Trigonal Ta5Sn2C3 from first principles

Ta5Sn2C3 was built from Ta5Ga2C3 (R-3m; itself a constructed crystal) by replacing Ga by Sn.

Method
The geometry is from r2SCAN (VASP, 520 eV cutoff) under symmetry constraints. Values from the machine-learned potential PET-OMat-S follow a separate relaxation.

Computing times, on virtual CPUs of a shared AMD EPYC server
Method | k-points | One run
r2SCAN (VASP) | 12×12×12 | 11 min on 16 CPUs
MS-PBEl (VASP) | 12×12×12 | 4.5 min on 12 CPUs
PET-OMat-S | n/a | under 1 s on 1 CPU
One run is the wall time to compute the 10-atom cell from scratch, at fixed geometry with those k-points, plus any analysis of its bands, orbitals and charges, which differs between methods.

The formation energy's elemental references include diamond-cubic C. The density of states is a broadened average over interpolated bands, and can be 20% or more from the value at the Fermi level itself.

Structure
data_Ta5Sn2C3
_symmetry_space_group_name_H-M 'R-3m'
_symmetry_Int_Tables_number 166
_cell_length_a 3.193
_cell_length_b 3.193
_cell_length_c 49.932
_cell_angle_alpha 90
_cell_angle_beta 90
_cell_angle_gamma 120
loop_
_atom_site_label
_atom_site_fract_x
_atom_site_fract_y
_atom_site_fract_z
C1 0 0 0.5
C2 0 0 0.3593
Sn1 0 0 0.0965
Ta1 0 0 0
Ta2 0 0 0.19
Ta3 0 0 0.2837

Stability
At 0 K, PET-OMat-S finds no imaginary vibration in a supercell of 40 atoms.

Properties
Method | Formation energy (eV/atom) | Volume per atom (Å³) | Bulk modulus (GPa) | Density of states at E_F (states/eV per atom)
r2SCAN | −0.446 | 14.69 | n/a | 0.44
PET-OMat-S | −0.440 | 14.82 | 184 | n/a

It has no band gap in r2SCAN, and the states at the Fermi level are mainly Ta d.